Relaxed structures from a DFT study of the solute Co on the (110) surface of Mo (Im-3m); unreconstructed, with the step along [1-11], on the vicinal (5 4 -1) surface with terraces 11.5 Å wide, one Co per 8.1 Å of step

They can include metastable forms, forms that only their symmetry keeps from distorting, and reference structures, such as a clean host or a free molecule. Many lattices were held, and may come from another functional.

A slab (1 Co and 68 Mo atoms, net moment 0.9 μB), relaxed in PBEsol with the first 33 atoms held:
69
Lattice="8.1268 0 0 0 11.7039 0 0 0 24.6" pbc="T T F"
Mo 0.903 7.524 5.491
Mo 3.612 7.524 5.491
Mo 6.321 7.524 5.491
Mo 1.806 10.032 5.973
Mo 4.515 10.032 5.973
Mo 7.224 10.032 5.973
Mo 0 0.836 6.456
Mo 2.709 0.836 6.456
Mo 5.418 0.836 6.456
Mo 0.903 3.344 6.939
Mo 3.612 3.344 6.939
Mo 6.321 3.344 6.939
Mo 1.806 5.852 7.421
Mo 4.515 5.852 7.421
Mo 7.224 5.852 7.421
Mo 0 8.36 7.904
Mo 2.709 8.36 7.904
Mo 5.418 8.36 7.904
Mo 0.903 10.868 8.387
Mo 3.612 10.868 8.387
Mo 6.321 10.868 8.387
Mo 1.806 1.672 8.869
Mo 4.515 1.672 8.869
Mo 7.224 1.672 8.869
Mo 0 4.18 9.352
Mo 2.709 4.18 9.352
Mo 5.418 4.18 9.352
Mo 0.903 6.688 9.835
Mo 3.612 6.688 9.835
Mo 6.321 6.688 9.835
Mo 1.806 9.196 10.317
Mo 4.515 9.196 10.317
Mo 7.224 9.196 10.317
Mo 2.708 0.008 10.791
Mo 5.414 0.003 10.789
Mo 8.125 0.006 10.8
Mo 0.885 2.532 11.259
Mo 3.588 2.523 11.268
Mo 6.294 2.532 11.256
Mo 4.475 5.049 11.792
Mo 1.766 5.056 11.791
Mo 7.186 5.051 11.793
Mo 2.671 7.543 12.278
Mo 5.378 7.549 12.278
Mo 8.081 7.55 12.282
Mo 0.902 10.031 12.706
Mo 3.601 10.044 12.737
Mo 6.327 10.049 12.745
Mo 1.786 0.827 13.221
Mo 4.511 0.828 13.209
Mo 7.212 0.859 13.181
Mo 2.671 3.35 13.695
Mo 5.383 3.356 13.695
Mo 8.096 3.354 13.69
Mo 0.897 5.884 14.228
Mo 3.606 5.889 14.231
Mo 6.326 5.879 14.229
Mo 1.799 8.418 14.553
Mo 4.536 8.401 14.577
Mo 7.231 8.379 14.574
Co 8.112 10.955 14.83
Mo 2.721 10.918 15.063
Mo 5.404 10.872 15.054
Mo 3.617 1.629 15.513
Mo 6.362 1.633 15.47
Mo 0.947 1.655 15.528
Mo 1.789 4.094 15.922
Mo 4.518 4.08 15.906
Mo 7.241 4.086 15.92

A slab (1 Co and 68 Mo atoms, net moment 1.4 μB), relaxed in PBEsol with the first 33 atoms held:
69
Lattice="8.1268 0 0 0 11.7039 0 0 0 24.6" pbc="T T F"
Mo 0.903 7.524 5.491
Mo 3.612 7.524 5.491
Mo 6.321 7.524 5.491
Mo 1.806 10.032 5.973
Mo 4.515 10.032 5.973
Mo 7.224 10.032 5.973
Mo 0 0.836 6.456
Mo 2.709 0.836 6.456
Mo 5.418 0.836 6.456
Mo 0.903 3.344 6.939
Mo 3.612 3.344 6.939
Mo 6.321 3.344 6.939
Mo 1.806 5.852 7.421
Mo 4.515 5.852 7.421
Mo 7.224 5.852 7.421
Mo 0 8.36 7.904
Mo 2.709 8.36 7.904
Mo 5.418 8.36 7.904
Mo 0.903 10.868 8.387
Mo 3.612 10.868 8.387
Mo 6.321 10.868 8.387
Mo 1.806 1.672 8.869
Mo 4.515 1.672 8.869
Mo 7.224 1.672 8.869
Mo 0 4.18 9.352
Mo 2.709 4.18 9.352
Mo 5.418 4.18 9.352
Mo 0.903 6.688 9.835
Mo 3.612 6.688 9.835
Mo 6.321 6.688 9.835
Mo 1.806 9.196 10.317
Mo 4.515 9.196 10.317
Mo 7.224 9.196 10.317
Mo 0 0.004 10.803
Mo 2.708 0.002 10.797
Mo 5.417 0.002 10.798
Mo 0.885 2.528 11.26
Mo 3.592 2.52 11.261
Mo 6.302 2.525 11.263
Mo 1.759 5.047 11.764
Mo 4.469 5.049 11.782
Mo 7.199 5.052 11.787
Mo 2.656 7.526 12.283
Mo 5.382 7.538 12.274
Mo 8.084 7.546 12.268
Mo 0.895 10.031 12.744
Mo 3.599 10.03 12.74
Mo 6.315 10.025 12.736
Mo 1.805 0.842 13.224
Mo 4.513 0.835 13.213
Mo 7.225 0.837 13.218
Mo 2.668 3.378 13.667
Mo 5.387 3.365 13.682
Mo 8.09 3.379 13.686
Co 0.918 5.886 14.082
Mo 3.602 5.884 14.213
Mo 6.322 5.876 14.191
Mo 7.257 8.347 14.574
Mo 1.833 8.363 14.57
Mo 4.53 8.359 14.577
Mo 5.405 10.896 15.047
Mo 8.124 10.891 15.044
Mo 2.692 10.883 15.065
Mo 0.959 1.714 15.529
Mo 3.623 1.686 15.512
Mo 6.351 1.699 15.499
Mo 1.822 4.157 15.837
Mo 4.517 4.116 15.904
Mo 7.227 4.166 15.874

A slab (1 Co and 68 Mo atoms, net moment 0.4 μB), relaxed in PBEsol with the first 33 atoms held:
69
Lattice="8.1268 0 0 0 11.7039 0 0 0 24.6" pbc="T T F"
Mo 0.903 7.524 5.491
Mo 3.612 7.524 5.491
Mo 6.321 7.524 5.491
Mo 1.806 10.032 5.973
Mo 4.515 10.032 5.973
Mo 7.224 10.032 5.973
Mo 0 0.836 6.456
Mo 2.709 0.836 6.456
Mo 5.418 0.836 6.456
Mo 0.903 3.344 6.939
Mo 3.612 3.344 6.939
Mo 6.321 3.344 6.939
Mo 1.806 5.852 7.421
Mo 4.515 5.852 7.421
Mo 7.224 5.852 7.421
Mo 0 8.36 7.904
Mo 2.709 8.36 7.904
Mo 5.418 8.36 7.904
Mo 0.903 10.868 8.387
Mo 3.612 10.868 8.387
Mo 6.321 10.868 8.387
Mo 1.806 1.672 8.869
Mo 4.515 1.672 8.869
Mo 7.224 1.672 8.869
Mo 0 4.18 9.352
Mo 2.709 4.18 9.352
Mo 5.418 4.18 9.352
Mo 0.903 6.688 9.835
Mo 3.612 6.688 9.835
Mo 6.321 6.688 9.835
Mo 1.806 9.196 10.317
Mo 4.515 9.196 10.317
Mo 7.224 9.196 10.317
Mo 2.707 0.004 10.796
Mo 5.415 0.007 10.797
Mo 8.124 0.003 10.794
Mo 0.878 2.523 11.256
Mo 3.596 2.522 11.258
Mo 6.305 2.53 11.27
Mo 7.188 5.05 11.796
Mo 1.768 5.051 11.799
Mo 4.485 5.056 11.778
Mo 2.672 7.544 12.273
Mo 5.38 7.541 12.278
Mo 8.093 7.547 12.274
Mo 0.89 10.04 12.732
Mo 3.601 10.04 12.736
Mo 6.311 10.038 12.739
Mo 1.796 0.844 13.217
Mo 4.515 0.835 13.207
Mo 7.219 0.847 13.217
Mo 2.702 3.343 13.635
Mo 5.387 3.367 13.701
Mo 8.114 3.362 13.698
Mo 3.593 5.843 14.215
Mo 0.903 5.9 14.237
Mo 6.327 5.865 14.238
Mo 1.819 8.377 14.579
Mo 4.535 8.368 14.571
Mo 7.244 8.383 14.581
Mo 2.695 10.895 15.046
Mo 5.409 10.903 15.046
Mo 0.001 10.905 15.067
Mo 0.89 1.645 15.519
Mo 3.606 1.715 15.481
Mo 6.345 1.708 15.516
Co 1.802 4.045 15.676
Mo 4.478 4.117 15.916
Mo 7.226 4.098 15.912

A slab (1 Co and 69 Mo atoms, net moment 0.8 μB), relaxed in PBEsol with the first 33 atoms held:
70
Lattice="8.1268 0 0 0 11.7039 0 0 0 24.6" pbc="T T F"
Mo 0.903 7.524 5.491
Mo 3.612 7.524 5.491
Mo 6.321 7.524 5.491
Mo 1.806 10.032 5.973
Mo 4.515 10.032 5.973
Mo 7.224 10.032 5.973
Mo 0 0.836 6.456
Mo 2.709 0.836 6.456
Mo 5.418 0.836 6.456
Mo 0.903 3.344 6.939
Mo 3.612 3.344 6.939
Mo 6.321 3.344 6.939
Mo 1.806 5.852 7.421
Mo 4.515 5.852 7.421
Mo 7.224 5.852 7.421
Mo 0 8.36 7.904
Mo 2.709 8.36 7.904
Mo 5.418 8.36 7.904
Mo 0.903 10.868 8.387
Mo 3.612 10.868 8.387
Mo 6.321 10.868 8.387
Mo 1.806 1.672 8.869
Mo 4.515 1.672 8.869
Mo 7.224 1.672 8.869
Mo 0 4.18 9.352
Mo 2.709 4.18 9.352
Mo 5.418 4.18 9.352
Mo 0.903 6.688 9.835
Mo 3.612 6.688 9.835
Mo 6.321 6.688 9.835
Mo 1.806 9.196 10.317
Mo 4.515 9.196 10.317
Mo 7.224 9.196 10.317
Mo 2.707 0.007 10.796
Mo 5.412 0.001 10.797
Mo 8.125 11.702 10.801
Mo 0.882 2.526 11.265
Mo 3.589 2.524 11.262
Mo 6.304 2.518 11.266
Mo 1.766 5.046 11.779
Mo 4.494 5.035 11.757
Mo 7.192 5.047 11.779
Mo 2.672 7.548 12.278
Mo 5.385 7.548 12.263
Mo 8.093 7.554 12.28
Mo 0.888 10.049 12.732
Mo 3.594 10.034 12.743
Mo 6.303 10.033 12.742
Mo 1.801 0.839 13.214
Mo 4.506 0.839 13.219
Mo 7.212 0.835 13.213
Mo 2.675 3.367 13.694
Mo 5.389 3.353 13.682
Mo 8.094 3.358 13.693
Mo 0.885 5.887 14.239
Mo 3.645 5.873 14.171
Mo 6.328 5.879 14.202
Mo 1.808 8.406 14.644
Mo 4.511 8.375 14.623
Mo 7.227 8.383 14.586
Mo 2.693 10.89 15.07
Mo 5.39 10.884 15.057
Mo 8.12 10.908 15.051
Mo 0.926 1.673 15.523
Mo 3.632 1.694 15.528
Mo 6.326 1.69 15.514
Mo 7.214 4.107 15.922
Mo 4.495 4.155 15.92
Mo 1.786 4.127 15.959
Co 2.585 6.544 16.079

A slab (1 Co and 69 Mo atoms), relaxed in PBEsol with the first 33 atoms held:
70
Lattice="8.1268 0 0 0 11.7039 0 0 0 24.6" pbc="T T F"
Mo 0.903 7.524 5.491
Mo 3.612 7.524 5.491
Mo 6.321 7.524 5.491
Mo 1.806 10.032 5.973
Mo 4.515 10.032 5.973
Mo 7.224 10.032 5.973
Mo 0 0.836 6.456
Mo 2.709 0.836 6.456
Mo 5.418 0.836 6.456
Mo 0.903 3.344 6.939
Mo 3.612 3.344 6.939
Mo 6.321 3.344 6.939
Mo 1.806 5.852 7.421
Mo 4.515 5.852 7.421
Mo 7.224 5.852 7.421
Mo 0 8.36 7.904
Mo 2.709 8.36 7.904
Mo 5.418 8.36 7.904
Mo 0.903 10.868 8.387
Mo 3.612 10.868 8.387
Mo 6.321 10.868 8.387
Mo 1.806 1.672 8.869
Mo 4.515 1.672 8.869
Mo 7.224 1.672 8.869
Mo 0 4.18 9.352
Mo 2.709 4.18 9.352
Mo 5.418 4.18 9.352
Mo 0.903 6.688 9.835
Mo 3.612 6.688 9.835
Mo 6.321 6.688 9.835
Mo 1.806 9.196 10.317
Mo 4.515 9.196 10.317
Mo 7.224 9.196 10.317
Mo 2.705 0.001 10.8
Mo 5.409 0.001 10.792
Mo 8.123 0.006 10.789
Mo 0.885 2.53 11.259
Mo 3.59 2.524 11.261
Mo 6.302 2.518 11.263
Mo 1.773 5.047 11.785
Mo 4.486 5.041 11.788
Mo 7.187 5.051 11.788
Mo 2.693 7.531 12.243
Mo 5.393 7.549 12.273
Mo 8.1 7.547 12.275
Mo 0.887 10.036 12.738
Mo 3.599 10.026 12.734
Mo 6.304 10.042 12.736
Mo 1.791 0.839 13.215
Mo 4.497 0.834 13.213
Mo 7.199 0.862 13.192
Mo 2.671 3.354 13.693
Mo 5.374 3.359 13.694
Mo 8.088 3.36 13.689
Mo 0.915 5.877 14.215
Mo 3.621 5.887 14.209
Mo 6.331 5.896 14.22
Mo 1.846 8.338 14.612
Mo 4.547 8.378 14.591
Mo 7.272 8.384 14.638
Mo 2.652 10.867 15.1
Mo 5.375 10.889 15.064
Mo 8.079 10.928 15.097
Mo 0.92 1.678 15.523
Mo 3.616 1.653 15.518
Mo 6.336 1.667 15.5
Mo 1.827 4.115 15.915
Mo 4.524 4.117 15.913
Mo 7.224 4.107 15.912
Co 0.888 9.34 16.462
